Relaxed crystal structures

MgAgAu14 (P4/mmm), relaxed in r2SCAN+rVV10:
{"group": "P4/mmm", "cell": {"a": 5.773, "c": 8.232}, "sites": [["Mg", "1a", 0, 0, 0], ["Ag", "1c", 0.5, 0.5, 0], ["Au", "1b", 0, 0, 0.5], ["Au", "1d", 0.5, 0.5, 0.5], ["Au", "2e", 0, 0.5, 0.5], ["Au", "2f", 0, 0.5, 0], ["Au", "8r", 0.2485, 0.2485, 0.247]]}

K2AgAu2 (Immm), relaxed in r2SCAN+rVV10:
{"group": "Immm", "cell": {"a": 4.857, "b": 5.499, "c": 9.995}, "sites": [["Ag", "2a", 0, 0, 0], ["Au", "4h", 0, 0.2468, 0.5], ["K", "4j", 0.5, 0, 0.3031]]}

K2Ag2Au (Immm), relaxed in r2SCAN+rVV10:
{"group": "Immm", "cell": {"a": 4.874, "b": 5.536, "c": 10.113}, "sites": [["Au", "2a", 0, 0, 0], ["Ag", "4h", 0, 0.2471, 0.5], ["K", "4j", 0.5, 0, 0.3035]]}

K2MgAu2 (Immm), relaxed in r2SCAN+rVV10:
{"group": "Immm", "cell": {"a": 4.629, "b": 5.631, "c": 10.772}, "sites": [["Mg", "2a", 0, 0, 0], ["Au", "4h", 0, 0.2445, 0.5], ["K", "4j", 0.5, 0, 0.2968]]}

Rb2AgAu2 (Immm), relaxed in r2SCAN+rVV10:
{"group": "Immm", "cell": {"a": 4.94, "b": 5.501, "c": 10.579}, "sites": [["Ag", "2a", 0, 0, 0], ["Au", "4h", 0, 0.2483, 0.5], ["Rb", "4j", 0.5, 0, 0.3016]]}

Na4AgAu (P4/mcc), relaxed in r2SCAN+rVV10:
{"group": "P4/mcc", "cell": {"a": 7.359, "c": 5.585}, "sites": [["Au", "2a", 0, 0, 0.25], ["Ag", "2c", 0.5, 0.5, 0.25], ["Na", "8m", 0.1657, 0.3246, 0]]}

K2AgAu (Pmma), relaxed in r2SCAN+rVV10:
{"group": "Pmma", "cell": {"a": 4.762, "b": 4.55, "c": 12.027}, "sites": [["Au", "2e", 0.25, 0, 0.4341], ["K", "2e", 0.25, 0, 0.1542], ["Ag", "2f", 0.25, 0.5, 0.9422], ["K", "2f", 0.25, 0.5, 0.6351]]}

K2AgAu (Cmcm), relaxed in r2SCAN+rVV10:
{"group": "Cmcm", "cell": {"a": 9.565, "b": 8.552, "c": 5.711}, "sites": [["K", "8g", 0.1777, 0.3583, 0.25], ["Ag", "4a", 0, 0, 0], ["Au", "4c", 0, 0.7163, 0.25]]}

K6MgAu8 (Immm), relaxed in r2SCAN+rVV10:
{"group": "Immm", "cell": {"a": 14.44, "b": 5.491, "c": 10.137}, "sites": [["Mg", "2a", 0, 0, 0], ["Au", "4e", 0.3303, 0, 0], ["Au", "8n", 0.1589, 0.2523, 0], ["Au", "4h", 0, 0.2457, 0.5], ["K", "4j", 0.5, 0, 0.2886], ["K", "8m", 0.172, 0, 0.3089]]}

KAgAu (Pmma), relaxed in r2SCAN+rVV10:
{"group": "Pmma", "cell": {"a": 5.594, "b": 5.762, "c": 4.866}, "sites": [["Au", "2a", 0, 0, 0], ["Ag", "2e", 0.25, 0, 0.5108], ["K", "2f", 0.25, 0.5, 0.2225]]}

KAgAu (Cmcm), relaxed in r2SCAN+rVV10:
{"group": "Cmcm", "cell": {"a": 4.753, "b": 11.423, "c": 5.562}, "sites": [["K", "4c", 0, 0.2718, 0.25], ["Ag", "4c", 0, 0.5418, 0.25], ["Au", "4a", 0, 0, 0]]}

K2AgAu2 (Cmce), relaxed in r2SCAN+rVV10:
{"group": "Cmce", "cell": {"a": 5.5, "b": 11.114, "c": 8.813}, "sites": [["Ag", "4a", 0, 0, 0], ["Au", "8e", 0.25, 0.4186, 0.25], ["K", "8f", 0, 0.1646, 0.4048]]}

K2AgAu2 (Imm2), relaxed in r2SCAN+rVV10:
{"group": "Imm2", "cell": {"a": 4.859, "b": 9.961, "c": 5.519}, "sites": [["Au", "2a", 0, 0, 0], ["Ag", "2b", 0, 0.5, 0.2507], ["Au", "2b", 0, 0.5, 0.7589], ["K", "4d", 0, 0.1965, 0.4986]]}
